Relaxed point defects in WZr3N6 (R3)

Each is one defect in a periodic cell, named by the atoms that it adds and removes. Nearby atoms may have rearranged, and its site needn't be the most stable one. Unless it was free, the lattice is the bulk crystal's, which may come from another functional.

N in place of one Zr atom (N49W8Zr23, charge -2, atomic moments summing to 0.8 μB), loosely relaxed in r2SCAN:
80
Lattice="-7.0899 -4.0934 5.7903 0 8.1867 5.7903 -7.0899 4.0934 -5.7903" pbc="T T T"
N -8.482 3.164 -2.485
N -5.453 3.195 -2.479
N -7.147 5.838 -2.516
Zr -5.323 6.841 -1.665
Zr -5.575 1.26 -1.597
W -7.203 4.19 -1.529
Zr -8.8 1.452 -1.291
Zr -1.782 1.302 -1.236
Zr -3.872 3.959 -1.213
Zr -8.63 6.924 -1.189
Zr -7.407 10.074 -1.144
N -3.751 1.873 -0.663
N -6.784 8.01 -0.538
N -7.02 2.183 -0.377
N -10.727 2.769 -0.397
N -5.496 5.095 -0.436
N -8.34 4.911 -0.272
N -9.133 7.364 0.796
N -9.196 0.811 0.905
N -3.216 4.108 0.875
N -12.194 0.83 0.967
N -1.641 1.36 1.038
N -7.407 10.12 1.057
Zr -13.828 2.232 1.171
Zr -2.124 -0.85 1.282
W -3.384 1.966 1.482
W -10.476 2.067 1.475
W -6.913 8.275 1.462
N -4.021 0.265 1.628
Zr -5.054 4.883 1.626
Zr -7.316 1.892 1.701
Zr -8.791 5.494 1.68
Zr -10.878 8.054 1.72
N -5.201 8.8 1.921
N -5.496 2.863 1.978
N -8.965 3.327 1.981
N -6.777 6.217 1.96
N -12.223 3.376 2.063
N -6.74 -0.181 2.329
N -10.978 5.915 2.426
N -3.58 6.598 2.372
N -3.188 2.369 3.358
N -10.558 1.737 3.489
N -7.446 8.38 3.45
N -8.952 -0.62 3.785
N -2.041 4.876 3.803
N -10.317 8.197 3.821
N -4.985 4.847 3.935
N -8.775 5.518 3.947
N -7.356 1.896 3.964
Zr -5.145 2.63 4.056
Zr -9.151 3.208 4.141
Zr -6.738 6.355 4.116
W -3.547 6.12 4.159
W -7.265 -0.022 4.261
W -10.551 6.087 4.259
N -4.286 -0.585 4.541
Zr -12.172 8.972 4.605
N -6.825 -2.007 4.8
N -10.985 4.247 4.834
N -12.602 6.949 4.832
N -5.015 0.495 4.926
N -5.033 7.406 4.86
N -1.943 7.379 4.896
N -8.677 3.112 6.206
N -5.552 3.203 6.159
N -7.117 5.866 6.176
N -7.406 0.171 6.339
N -10.359 6.4 6.417
N -3.487 5.816 6.646
Zr -10.274 4.316 6.987
Zr -5.308 6.833 6.981
Zr -12.373 6.909 7.01
Zr -5.609 1.117 7.055
W -6.937 3.992 7.227
Zr -8.855 1.329 7.426
Zr -8.557 6.917 7.417
N -7.04 2.335 8.275
N -5.69 4.933 8.281
N -8.714 4.992 8.26

N in place of one Zr atom (N49W8Zr23, charge -4, atomic moments summing to 0.7 μB), loosely relaxed in r2SCAN:
80
Lattice="-7.0899 -4.0934 5.7903 0 8.1867 5.7903 -7.0899 4.0934 -5.7903" pbc="T T T"
N -8.609 3.153 -2.463
N -5.495 3.152 -2.457
N -7.127 5.778 -2.539
W -7.143 4.229 -1.493
Zr -8.835 1.352 -1.214
Zr -3.923 3.923 -1.21
Zr -8.587 7.078 -1.183
Zr -7.332 10.081 -1.219
N -6.752 8.02 -0.644
N -3.889 1.794 -0.51
N -10.653 2.473 -0.52
N -7.049 2.078 -0.383
N -8.574 4.902 -0.394
N -5.632 4.966 -0.399
N -9.039 7.432 0.847
N -7.333 10.209 0.941
N -12.15 0.803 1.027
N -9.226 0.774 1.036
N -3.226 3.972 0.962
N -1.697 1.396 1.055
W -10.624 2.001 1.311
W -3.419 2.077 1.337
W -6.977 8.12 1.524
Zr -7.39 1.912 1.683
Zr -8.765 5.485 1.708
Zr -10.917 8.015 1.692
Zr -5.066 4.96 1.776
N -6.763 6.25 1.805
N -9.027 3.32 1.941
N -5.213 8.796 1.933
N -3.902 0.04 1.951
N -5.546 2.865 1.979
N -12.198 3.349 2.04
N -3.582 6.509 2.292
N -6.711 -0.213 2.389
N -10.951 5.907 2.351
N -7.578 8.586 3.214
N -3.236 2.224 3.483
N -10.589 1.669 3.609
N -1.892 4.839 3.701
N -8.974 -0.666 3.833
N -10.3 8.114 3.796
N -7.47 1.884 3.934
N -4.822 4.758 3.928
N -8.802 5.448 3.895
Zr -3.287 0.189 4.026
Zr -5.257 2.7 4.067
Zr -12.393 2.757 4.107
Zr -9.223 3.208 4.101
Zr -5.69 9.316 4.088
W -7.189 0.03 4.217
W -10.457 6.099 4.244
W -3.63 6.142 4.284
Zr -12.175 8.981 4.545
Zr -8.836 -2.807 4.553
N -6.838 -2.087 4.839
N -10.997 4.205 4.848
N -12.567 6.991 4.817
N -4.773 7.486 4.759
N -5.208 0.656 4.871
N -1.833 7.413 4.856
N -7.244 6.987 5.744
N -7.151 5.759 6.08
N -8.6 3.195 6.173
N -5.508 3.225 6.181
N -7.439 0.128 6.415
N -3.464 5.744 6.372
N -10.334 6.364 6.366
Zr -5.245 6.88 6.872
Zr -6.779 -1.822 6.954
Zr -5.616 1.15 6.969
Zr -10.311 4.261 6.994
Zr -12.426 6.821 6.968
Zr -2.028 7.226 6.968
W -7.021 4.061 7.119
Zr -8.808 1.362 7.499
Zr -8.629 6.926 7.465
N -7.012 2.374 8.211
N -5.59 5.07 8.215
N -8.746 4.952 8.285

N in place of one W atom (N49W7Zr24, charge +1), loosely relaxed in r2SCAN:
80
Lattice="-7.0899 -4.0934 5.7903 0 8.1867 5.7903 -7.0899 4.0934 -5.7903" pbc="T T T"
N -8.876 2.911 -2.523
N -5.058 2.997 -2.542
N -7.329 6.489 -2.539
Zr -3.73 3.893 -1.313
Zr -12.137 0.869 -1.192
Zr -8.821 1.35 -1.232
Zr -8.763 7.215 -1.225
N -6.782 8.086 -0.702
N -3.826 1.727 -0.45
N -10.696 2.436 -0.512
N -7.032 4.754 -0.503
N -5.86 4.882 -0.5
N -8.2 4.782 -0.442
N -6.984 1.803 -0.335
N -3.201 3.987 0.943
N -9.018 7.401 0.895
N -7.372 10.155 0.946
N -9.239 0.722 1.048
N -12.24 0.791 0.999
N -1.637 1.313 1.098
Zr -2.059 -0.869 1.288
W -10.572 2.022 1.341
W -3.58 2.14 1.348
Zr -5.31 10.926 1.259
W -7.009 8.186 1.505
Zr -7.369 1.784 1.663
Zr -10.885 7.987 1.703
Zr -8.586 -1.23 1.767
Zr -4.994 4.973 1.837
Zr -8.933 5.437 1.819
N -5.249 8.734 1.817
N -5.384 2.733 1.929
N -9.098 3.295 1.878
N -6.735 6.184 1.857
N -3.935 0.034 1.978
N -12.159 3.385 1.963
N -6.781 -0.197 2.304
N -10.963 5.919 2.337
N -3.594 6.529 2.276
N -7.459 8.327 3.348
N -10.644 1.713 3.608
N -3.275 2.175 3.609
N -8.985 -0.758 3.802
N -2.082 4.956 3.801
Zr -3.312 0.081 3.931
N -7.394 1.94 3.91
N -5.193 4.855 3.86
N -8.727 5.396 3.854
N -10.282 8.066 3.865
Zr -12.37 2.914 3.956
Zr -5.312 2.733 4.122
Zr -9.177 3.219 4.127
Zr -6.81 6.263 4.058
Zr -5.587 9.375 4.108
W -7 0.107 4.412
W -10.71 6.227 4.436
Zr -0.305 5.991 4.548
W -3.502 6.292 4.454
Zr -8.77 -2.709 4.587
N -6.778 -2.008 4.81
N -12.488 6.858 4.767
N -5.077 7.39 4.848
N -2.046 7.439 4.787
N -5.237 0.605 4.853
N -10.973 4.215 4.865
N -8.584 3.165 6.192
N -5.505 3.242 6.218
N -7.129 5.799 6.18
N -7.48 0.195 6.289
N -3.514 5.732 6.297
N -10.298 6.355 6.338
Zr -6.79 -1.842 7.003
Zr -10.285 4.218 6.973
Zr -5.349 6.857 6.978
Zr -5.623 1.238 7.054
W -7.025 4.173 7.2
Zr -8.845 1.39 7.476
N -7.036 2.27 8.273
N -8.593 4.915 8.297
N -5.575 5.03 8.27

N in place of one W atom (N49W7Zr24, charge -1), loosely relaxed in r2SCAN:
80
Lattice="-7.0899 -4.0934 5.7903 0 8.1867 5.7903 -7.0899 4.0934 -5.7903" pbc="T T T"
N -8.927 2.903 -2.542
N -5.09 3.019 -2.524
N -7.213 6.34 -2.541
Zr -3.738 3.911 -1.311
Zr -8.614 7.159 -1.28
Zr -12.144 0.86 -1.177
Zr -8.813 1.33 -1.245
N -6.733 8.141 -0.564
N -3.866 1.731 -0.491
N -10.691 2.447 -0.507
N -7.028 4.7 -0.5
N -5.857 4.837 -0.48
N -8.2 4.753 -0.443
N -7 1.836 -0.328
N -3.229 3.995 0.912
N -8.986 7.391 0.879
N -12.199 0.806 1.018
N -1.71 1.34 1.031
N -7.397 10.201 1.018
N -9.229 0.74 1.055
Zr -2.132 -0.87 1.274
W -10.59 2.026 1.331
W -3.518 2.074 1.267
Zr -13.898 2.253 1.255
W -7.045 8.376 1.387
Zr -8.605 -1.224 1.749
Zr -7.358 1.829 1.662
Zr -10.863 8.029 1.673
Zr -8.853 5.444 1.816
N -5.249 8.754 1.834
N -9.073 3.311 1.909
N -12.137 3.4 1.931
Zr -5.016 4.903 1.864
N -6.773 6.014 1.916
N -3.97 0.103 1.96
N -5.412 2.778 1.985
N -6.773 -0.194 2.323
N -10.992 5.923 2.384
N -3.577 6.56 2.357
N -7.454 8.29 3.367
N -10.68 1.729 3.623
N -3.255 2.164 3.716
N -8.992 -0.766 3.792
N -2.027 4.913 3.791
N -10.301 8.082 3.843
N -7.433 1.921 3.939
Zr -12.454 2.907 3.931
N -5.081 4.866 3.912
N -8.756 5.441 3.878
Zr -3.318 0.095 3.953
Zr -6.819 6.295 4.021
Zr -5.251 2.726 4.127
Zr -9.216 3.227 4.134
Zr -5.639 9.378 4.102
W -7.023 0.119 4.349
W -10.744 6.189 4.302
W -3.521 6.305 4.322
Zr -0.299 5.998 4.546
Zr -8.754 -2.729 4.574
N -6.793 -2.065 4.81
N -5.256 0.582 4.833
N -12.501 6.885 4.8
N -5.05 7.408 4.842
N -2.004 7.407 4.792
N -10.989 4.239 4.871
N -8.614 3.15 6.188
N -5.499 3.227 6.226
N -7.116 5.8 6.171
N -7.48 0.168 6.313
N -3.519 5.77 6.357
N -10.307 6.36 6.389
Zr -5.651 1.215 7.028
Zr -10.303 4.268 6.952
Zr -5.33 6.85 6.955
Zr -12.318 6.852 7.065
W -7.017 4.198 7.201
Zr -8.833 1.375 7.466
N -7.029 2.24 8.279
N -8.583 4.908 8.277
N -5.585 5.02 8.263

N in place of one W atom (N49W7Zr24, charge -3), loosely relaxed in r2SCAN:
80
Lattice="-7.0899 -4.0934 5.7903 0 8.1867 5.7903 -7.0899 4.0934 -5.7903" pbc="T T T"
N -5.559 3.278 -2.464
N -7.068 5.84 -2.465
N -8.586 3.163 -2.411
Zr -5.637 1.181 -1.637
Zr -10.299 4.225 -1.637
Zr -5.31 6.813 -1.61
W -7.029 4.099 -1.363
Zr -7.383 9.98 -1.26
Zr -1.869 1.313 -1.188
Zr -3.813 3.803 -1.185
Zr -8.478 7.037 -1.231
Zr -8.9 1.389 -1.138
N -3.835 1.754 -0.681
N -10.707 2.408 -0.643
N -6.675 8.049 -0.613
N -7.08 2.344 -0.361
N -8.628 4.948 -0.399
N -5.575 4.978 -0.379
N -8.96 7.586 0.871
N -7.336 10.249 0.935
N -9.147 0.727 0.952
N -12.252 0.788 0.968
N -1.593 1.285 0.96
N -3.185 3.872 0.951
Zr -13.873 2.183 1.228
Zr -5.381 10.934 1.221
Zr -1.928 -0.749 1.359
W -10.661 2.082 1.616
W -3.611 2.08 1.642
W -7.062 8.176 1.568
Zr -7.428 1.782 1.712
Zr -5.025 4.962 1.714
Zr -1.801 5.419 1.696
Zr -8.911 5.535 1.654
Zr -8.562 -1.192 1.759
N -5.398 2.556 1.846
N -6.76 6.323 1.84
N -3.644 6.428 1.844
N -9.161 3.32 1.868
N -3.826 0.052 2.046
N -12.134 3.332 2.005
N -5.21 8.884 2.007
N -10.916 5.957 2.197
N -6.78 -0.169 2.328
N -10.592 1.609 3.443
N -7.556 8.462 3.351
N -3.26 2.29 3.492
N -1.727 4.685 3.572
N -5.598 4.732 3.699
N -9.008 -0.762 3.824
N -8.776 5.441 3.829
N -7.437 1.978 3.856
N -10.239 8.062 3.858
Zr -5.426 2.771 4.11
Zr -9.098 3.357 4.062
Zr -6.811 6.299 4.146
W -6.989 -0.054 4.48
W -10.638 6.233 4.488
Zr -12.075 9.061 4.537
N -6.745 -1.948 4.773
N -12.465 6.806 4.753
N -5.249 0.62 4.865
N -10.933 4.178 4.854
N -2.111 7.243 4.907
N -3.127 6.344 5.048
N -5.526 7.604 5.128
N -8.493 3.268 6.141
N -5.462 3.227 6.179
N -7.46 0.165 6.322
N -7.188 5.825 6.264
N -3.357 5.901 6.262
N -10.302 6.383 6.336
Zr -5.593 1.282 7.034
Zr -10.374 4.182 6.968
Zr -5.36 6.908 7.034
W -7.203 4.126 7.238
Zr -3.844 3.924 7.392
N -5.459 5.052 8.249
N -7.018 2.347 8.256
N -8.64 4.875 8.321

N in place of one W atom (N49W7Zr24, charge -5), loosely relaxed in r2SCAN:
80
Lattice="-7.0899 -4.0934 5.7903 0 8.1867 5.7903 -7.0899 4.0934 -5.7903" pbc="T T T"
N -8.577 3.193 -2.506
N -5.467 3.179 -2.455
N -7.098 5.895 -2.463
Zr -5.293 6.71 -1.624
W -7.247 4.043 -1.376
Zr -8.554 7.025 -1.296
Zr -8.848 1.316 -1.21
Zr -3.878 3.879 -1.212
Zr -7.304 10.056 -1.244
N -10.7 2.409 -0.562
N -3.832 1.75 -0.543
N -7.083 2.382 -0.381
N -8.619 4.923 -0.399
N -5.566 4.982 -0.414
N -6.637 7.923 -0.432
N -9.067 0.718 0.869
N -8.983 7.578 0.91
N -12.194 0.771 1.03
N -1.652 1.335 1.036
N -3.191 3.894 0.961
N -7.398 10.122 1.038
Zr -5.401 10.838 1.3
W -10.804 2.054 1.383
W -3.665 2.06 1.414
W -7.207 8.09 1.362
Zr -8.546 -1.177 1.719
Zr -7.462 1.86 1.703
Zr -5.06 4.966 1.705
Zr -1.81 5.424 1.709
Zr -8.929 5.468 1.729
N -3.639 6.415 1.832
N -5.427 2.592 1.852
N -12.11 3.333 1.93
N -9.052 3.331 1.897
N -6.843 6.253 1.895
N -3.875 0.084 2.069
N -5.126 8.907 2.055
N -10.941 5.965 2.188
N -6.767 -0.149 2.396
N -10.594 1.633 3.465
N -3.279 2.29 3.561
N -1.619 4.703 3.589
N -7.394 8.332 3.585
N -5.541 4.735 3.709
N -10.291 8.084 3.839
N -8.957 -0.655 3.859
N -7.463 1.968 3.895
N -8.805 5.431 3.868
Zr -9.187 3.266 4.03
Zr -3.307 0.2 4.074
Zr -5.357 2.766 4.108
Zr -5.583 9.308 4.099
Zr -6.789 6.261 4.172
W -7.136 0.026 4.366
W -10.587 6.193 4.486
Zr -12.167 8.961 4.562
Zr -8.764 -2.733 4.653
N -11.001 4.19 4.824
N -12.451 6.811 4.812
N -6.737 -1.924 4.858
N -5.235 0.655 4.894
N -1.311 7.584 4.898
N -5.029 7.339 4.974
N -3.798 6.943 5.528
N -8.514 3.278 6.11
N -5.534 3.264 6.176
N -3.673 5.734 6.231
N -7.173 5.929 6.269
N -10.29 6.397 6.322
N -7.458 0.184 6.368
Zr -2.041 7.381 6.858
Zr -6.875 -1.803 7.027
Zr -5.587 1.284 6.971
Zr -10.397 4.191 6.981
Zr -5.342 6.839 7.109
W -7.246 4.074 7.254
Zr -3.925 4.001 7.385
N -7.032 2.406 8.235
N -8.713 4.931 8.273
N -5.591 5.022 8.339

N in place of one W atom (N49W7Zr24, charge -7), loosely relaxed in r2SCAN:
80
Lattice="-7.0899 -4.0934 5.7903 0 8.1867 5.7903 -7.0899 4.0934 -5.7903" pbc="T T T"
N -7.254 6.425 -2.578
N -8.943 2.895 -2.532
N -5.422 3.323 -2.505
Zr -10.338 4.178 -1.681
Zr -5.356 6.665 -1.72
Zr -5.576 1.195 -1.599
N -5.628 4.303 -1.578
Zr -8.837 1.305 -1.233
Zr -8.631 6.949 -1.215
Zr -7.309 10.053 -1.184
Zr -1.838 1.351 -1.095
Zr -3.67 4.112 -1.048
N -10.72 2.353 -0.56
N -3.823 1.869 -0.52
N -6.691 7.996 -0.482
N -7.021 1.858 -0.354
N -9.076 5.115 -0.369
N -4.284 6.043 0.038
N -1.546 1.151 0.949
N -9.195 0.658 0.952
N -12.289 0.795 1.022
N -8.979 7.612 1.009
N -7.429 10.121 1.019
N -3.103 3.877 1.127
Zr -2.116 -0.864 1.284
Zr -5.304 10.853 1.31
W -10.848 1.97 1.402
W -7.248 8.23 1.41
W -3.779 2.112 1.532
Zr -7.5 1.816 1.625
Zr -8.908 5.396 1.615
Zr -5.015 5.011 1.734
Zr -8.687 -1.187 1.751
N -3.972 0.101 1.903
N -5.496 2.792 1.86
N -12.087 3.339 1.862
N -8.957 3.333 1.908
N -6.81 6.066 1.862
N -5.205 8.871 2.036
N -6.791 -0.224 2.33
N -10.947 5.915 2.26
N -3.545 6.578 2.481
N -10.482 1.654 3.308
N -3.333 2.263 3.437
N -7.418 8.245 3.422
N -8.953 -0.72 3.826
N -10.332 8.044 3.822
N -7.401 2.01 3.873
N -2.055 4.841 3.874
N -5.097 4.867 3.874
N -8.75 5.44 3.935
Zr -9.151 3.158 4.011
Zr -6.748 6.317 4.049
Zr -5.405 2.723 4.148
W -7.013 -0.129 4.31
W -10.483 6.055 4.37
W -3.427 6.084 4.378
N -11.104 4.257 4.515
Zr -12.122 8.958 4.563
N -6.741 -1.943 4.766
N -5.269 0.633 4.84
N -1.986 7.358 4.795
N -12.594 6.925 4.907
N -5.107 7.4 4.915
N -8.653 3.234 6.233
N -5.489 3.2 6.181
N -7.202 5.83 6.187
N -7.489 0.2 6.323
N -10.338 6.162 6.321
N -3.551 5.729 6.379
Zr -10.767 3.904 6.7
Zr -6.904 -1.811 7.038
Zr -5.611 1.243 6.979
Zr -5.334 6.832 6.959
W -7.271 4.22 7.276
Zr -8.845 1.403 7.479
Zr -3.912 3.902 7.513
N -7.069 2.258 8.283
N -5.588 5.022 8.284
N -8.523 4.918 8.41

N in place of one W atom (N49W7Zr24, charge -2, atomic moments summing to 0.7 μB), loosely relaxed in r2SCAN:
80
Lattice="-7.0899 -4.0934 5.7903 0 8.1867 5.7903 -7.0899 4.0934 -5.7903" pbc="T T T"
N -5.564 3.279 -2.464
N -7.072 5.835 -2.469
N -8.599 3.163 -2.425
Zr -5.634 1.176 -1.636
Zr -10.305 4.226 -1.642
Zr -5.303 6.812 -1.626
W -7.014 4.107 -1.351
Zr -7.32 9.923 -1.273
Zr -1.844 1.39 -1.199
Zr -3.826 3.814 -1.186
Zr -8.493 7.02 -1.243
Zr -8.907 1.388 -1.142
N -3.832 1.764 -0.67
N -10.71 2.41 -0.645
N -6.673 8.032 -0.621
N -7.085 2.345 -0.37
N -8.632 4.94 -0.402
N -5.579 4.98 -0.376
N -9.152 0.733 0.946
N -1.57 1.26 0.939
N -8.966 7.586 0.877
N -7.363 10.265 0.884
N -12.246 0.787 0.966
N -3.185 3.874 0.954
Zr -13.861 2.179 1.221
Zr -5.386 10.937 1.212
Zr -1.916 -0.731 1.388
W -10.661 2.079 1.612
W -3.636 2.086 1.619
W -7.075 8.162 1.574
Zr -8.576 -1.18 1.748
Zr -7.438 1.793 1.706
Zr -5.018 4.969 1.722
Zr -1.798 5.421 1.705
Zr -8.905 5.517 1.655
N -5.408 2.568 1.842
N -6.764 6.317 1.842
N -9.157 3.316 1.875
N -3.64 6.434 1.88
N -3.825 0.042 2.026
N -12.134 3.331 2.002
N -5.229 8.893 1.998
N -10.915 5.939 2.211
N -6.793 -0.16 2.318
N -10.595 1.608 3.439
N -7.554 8.459 3.352
N -3.266 2.282 3.477
N -1.732 4.684 3.58
N -5.567 4.746 3.712
N -9.015 -0.744 3.821
N -8.774 5.436 3.833
N -7.432 1.976 3.861
N -10.239 8.058 3.86
Zr -5.415 2.778 4.116
Zr -9.102 3.354 4.073
Zr -6.806 6.299 4.15
W -6.989 -0.021 4.484
W -10.626 6.228 4.491
Zr -12.081 9.067 4.536
N -6.744 -1.932 4.769
N -12.453 6.805 4.751
N -2.165 7.244 4.835
N -5.249 0.624 4.862
N -10.933 4.172 4.863
N -3.044 6.365 5.137
N -5.505 7.593 5.127
N -5.45 3.217 6.182
N -8.495 3.273 6.154
N -7.461 0.17 6.321
N -7.203 5.825 6.269
N -3.371 5.872 6.252
N -10.309 6.379 6.343
Zr -5.594 1.275 7.03
Zr -10.383 4.181 6.974
Zr -5.395 6.918 7.051
W -7.209 4.132 7.254
Zr -3.847 3.875 7.419
N -5.457 5.049 8.241
N -7.011 2.34 8.252
N -8.639 4.876 8.342

N in place of one W atom (N49W7Zr24, charge -4, atomic moments summing to 0.7 μB), loosely relaxed in r2SCAN:
80
Lattice="-7.0899 -4.0934 5.7903 0 8.1867 5.7903 -7.0899 4.0934 -5.7903" pbc="T T T"
N -8.572 3.19 -2.504
N -5.457 3.175 -2.458
N -7.101 5.888 -2.464
Zr -5.297 6.708 -1.63
W -7.245 4.047 -1.363
Zr -8.56 7.018 -1.303
Zr -8.841 1.31 -1.211
Zr -3.872 3.88 -1.214
Zr -7.3 10.052 -1.245
N -10.701 2.407 -0.568
N -3.839 1.748 -0.545
N -7.079 2.374 -0.381
N -8.62 4.919 -0.399
N -5.568 4.978 -0.42
N -6.636 7.918 -0.433
N -9.08 0.725 0.87
N -8.987 7.588 0.903
N -12.201 0.778 1.027
N -1.652 1.341 1.035
N -3.192 3.892 0.965
N -7.386 10.117 1.042
Zr -5.395 10.847 1.298
W -10.799 2.062 1.391
W -3.665 2.058 1.409
W -7.197 8.092 1.357
Zr -8.568 -1.163 1.727
Zr -7.468 1.864 1.701
Zr -5.063 4.96 1.7
Zr -1.821 5.425 1.72
Zr -8.922 5.467 1.725
N -3.641 6.415 1.833
N -5.427 2.591 1.852
N -12.118 3.337 1.929
N -9.066 3.333 1.891
N -6.848 6.251 1.893
N -3.875 0.061 2.052
N -5.129 8.905 2.057
N -10.939 5.968 2.182
N -6.781 -0.136 2.373
N -10.6 1.632 3.453
N -3.281 2.278 3.553
N -1.624 4.705 3.595
N -7.376 8.319 3.6
N -5.528 4.74 3.71
N -10.285 8.078 3.832
N -8.957 -0.657 3.858
N -7.468 1.969 3.894
N -8.798 5.425 3.864
Zr -9.194 3.27 4.018
Zr -3.308 0.186 4.059
Zr -5.356 2.765 4.102
Zr -5.575 9.326 4.087
Zr -6.803 6.246 4.162
W -7.152 0.043 4.412
W -10.601 6.191 4.491
Zr -12.153 8.981 4.572
Zr -8.762 -2.74 4.652
N -6.737 -1.922 4.85
N -11.003 4.19 4.822
N -12.446 6.815 4.806
N -5.246 0.652 4.888
N -1.296 7.581 4.906
N -5.014 7.324 5.028
N -3.784 6.936 5.505
N -8.515 3.278 6.099
N -5.526 3.266 6.181
N -3.649 5.795 6.238
N -7.18 5.944 6.278
N -10.296 6.393 6.321
N -7.466 0.189 6.36
Zr -2.013 7.388 6.877
Zr -6.868 -1.821 7.027
Zr -5.585 1.286 6.967
Zr -10.404 4.191 6.983
W -7.266 4.061 7.231
Zr -5.419 6.823 7.176
Zr -3.906 3.967 7.406
N -7.036 2.416 8.233
N -8.709 4.922 8.27
N -5.533 5.049 8.326

N in place of one W atom (N49W7Zr24, charge -6, atomic moments summing to 0.7 μB), loosely relaxed in r2SCAN:
80
Lattice="-7.0899 -4.0934 5.7903 0 8.1867 5.7903 -7.0899 4.0934 -5.7903" pbc="T T T"
N -7.228 6.416 -2.571
N -8.939 2.895 -2.531
N -5.43 3.335 -2.486
Zr -10.336 4.175 -1.685
Zr -5.344 6.734 -1.706
Zr -5.571 1.146 -1.599
N -5.704 4.279 -1.638
Zr -8.832 1.306 -1.232
Zr -8.617 6.939 -1.22
Zr -7.314 10.053 -1.186
Zr -1.843 1.354 -1.094
Zr -3.662 4.085 -1.055
N -10.726 2.348 -0.562
N -3.832 1.882 -0.532
N -6.698 8.009 -0.49
N -7.005 1.856 -0.358
N -9.065 5.109 -0.376
N -4.318 6.041 0.035
N -9.188 0.667 0.956
N -12.285 0.773 1.035
N -1.556 1.161 0.952
N -8.98 7.61 1.003
N -7.425 10.121 1.014
N -3.103 3.88 1.108
Zr -2.117 -0.863 1.284
Zr -5.292 10.844 1.253
W -10.845 1.966 1.409
W -7.263 8.228 1.419
W -3.773 2.113 1.541
Zr -7.488 1.812 1.627
Zr -8.905 5.387 1.608
Zr -8.691 -1.181 1.756
Zr -5.003 5.022 1.756
N -3.971 0.106 1.9
N -5.492 2.804 1.866
N -12.081 3.34 1.856
N -8.967 3.322 1.918
N -6.808 6.071 1.861
N -5.189 8.901 2.036
N -6.797 -0.225 2.336
N -10.94 5.917 2.259
N -3.544 6.571 2.482
N -10.522 1.636 3.321
N -3.327 2.267 3.433
N -7.42 8.243 3.415
N -8.966 -0.708 3.836
N -10.333 8.044 3.825
N -7.398 2.004 3.878
N -2.052 4.836 3.873
N -5.1 4.873 3.89
N -8.745 5.426 3.934
Zr -9.151 3.151 4.012
Zr -6.749 6.304 4.053
Zr -5.404 2.728 4.154
W -7 -0.113 4.329
W -10.463 6.07 4.361
W -3.408 6.063 4.386
N -11.094 4.264 4.516
Zr -12.126 8.97 4.562
N -6.745 -1.941 4.769
N -5.264 0.633 4.837
N -1.993 7.357 4.796
N -12.591 6.921 4.905
N -5.126 7.404 4.924
N -8.657 3.231 6.23
N -5.484 3.197 6.185
N -7.207 5.829 6.191
N -7.484 0.2 6.323
N -10.331 6.164 6.311
N -3.556 5.733 6.374
Zr -10.755 3.901 6.708
Zr -6.904 -1.813 7.039
Zr -5.609 1.246 6.985
Zr -5.345 6.837 6.968
W -7.272 4.229 7.284
Zr -8.838 1.407 7.47
Zr -3.914 3.903 7.51
N -7.07 2.258 8.283
N -5.593 5.017 8.284
N -8.53 4.92 8.411

Zr in place of one N atom (N47W8Zr25, charge +1), loosely relaxed in r2SCAN:
80
Lattice="-7.0899 -4.0934 5.7903 0 8.1867 5.7903 -7.0899 4.0934 -5.7903" pbc="T T T"
N -5.394 3.169 -2.533
N -7.18 5.917 -2.437
N -8.738 3.384 -2.289
W -6.793 4.216 -1.676
Zr -5.622 1.263 -1.594
Zr -12.11 0.924 -1.253
Zr -8.873 1.118 -1.336
Zr -1.782 1.324 -1.23
Zr -8.692 7.011 -1.181
Zr -3.743 3.918 -1.149
N -3.785 1.859 -0.648
N -10.745 2.493 -0.505
N -5.535 5.06 -0.468
N -6.721 8 -0.517
N -6.997 2.391 -0.396
Zr -8.839 3.454 -0.052
N -9.089 0.882 0.884
N -3.22 4.08 0.895
N -9.009 7.458 0.871
N -12.223 0.731 1.009
N -1.674 1.346 1.039
N -7.43 10.14 1.051
Zr -5.311 10.847 1.2
W -6.937 8.141 1.373
W -10.821 1.843 1.497
W -3.418 1.993 1.481
N -4.029 0.198 1.643
Zr -5.022 4.925 1.702
Zr -1.768 5.437 1.72
Zr -10.921 8.032 1.707
Zr -7.213 1.81 1.778
Zr -8.835 5.637 1.926
N -5.23 8.79 1.925
N -5.426 2.848 1.975
N -12.134 3.288 1.968
N -8.748 3.487 2.004
N -6.746 6.244 1.952
N -6.675 -0.215 2.434
N -11.013 5.911 2.41
N -3.568 6.545 2.4
N -10.55 1.691 3.428
N -3.259 2.186 3.447
N -7.378 8.297 3.537
N -8.925 -0.626 3.831
Zr -3.725 0.02 3.791
N -1.955 4.807 3.8
N -10.34 8.067 3.791
N -7.41 1.94 3.926
N -5.062 4.892 3.937
N -8.784 5.493 4.013
Zr -12.379 2.784 4.095
Zr -5.308 2.76 4.12
Zr -9.086 3.289 4.121
Zr -6.784 6.335 4.176
W -7.16 -0.025 4.31
W -10.786 6.069 4.345
W -3.648 6.227 4.323
Zr -0.36 5.969 4.606
N -12.531 6.827 4.814
N -6.8 -1.983 4.855
N -5.277 0.74 4.944
N -10.991 4.188 4.87
N -4.982 7.437 4.865
N -1.964 7.39 4.864
N -8.634 3.163 6.229
N -5.576 3.27 6.212
N -7.126 5.908 6.235
N -7.43 0.141 6.444
N -3.501 5.733 6.41
N -10.346 6.374 6.406
Zr -6.854 -1.804 6.984
Zr -5.601 1.168 6.997
Zr -10.282 4.274 7.038
Zr -2.061 7.271 7.026
Zr -5.307 6.738 7.055
W -7.029 4.01 7.233
Zr -8.594 6.963 7.447
N -7.052 2.352 8.298
N -5.665 4.909 8.332
N -8.707 5.003 8.285
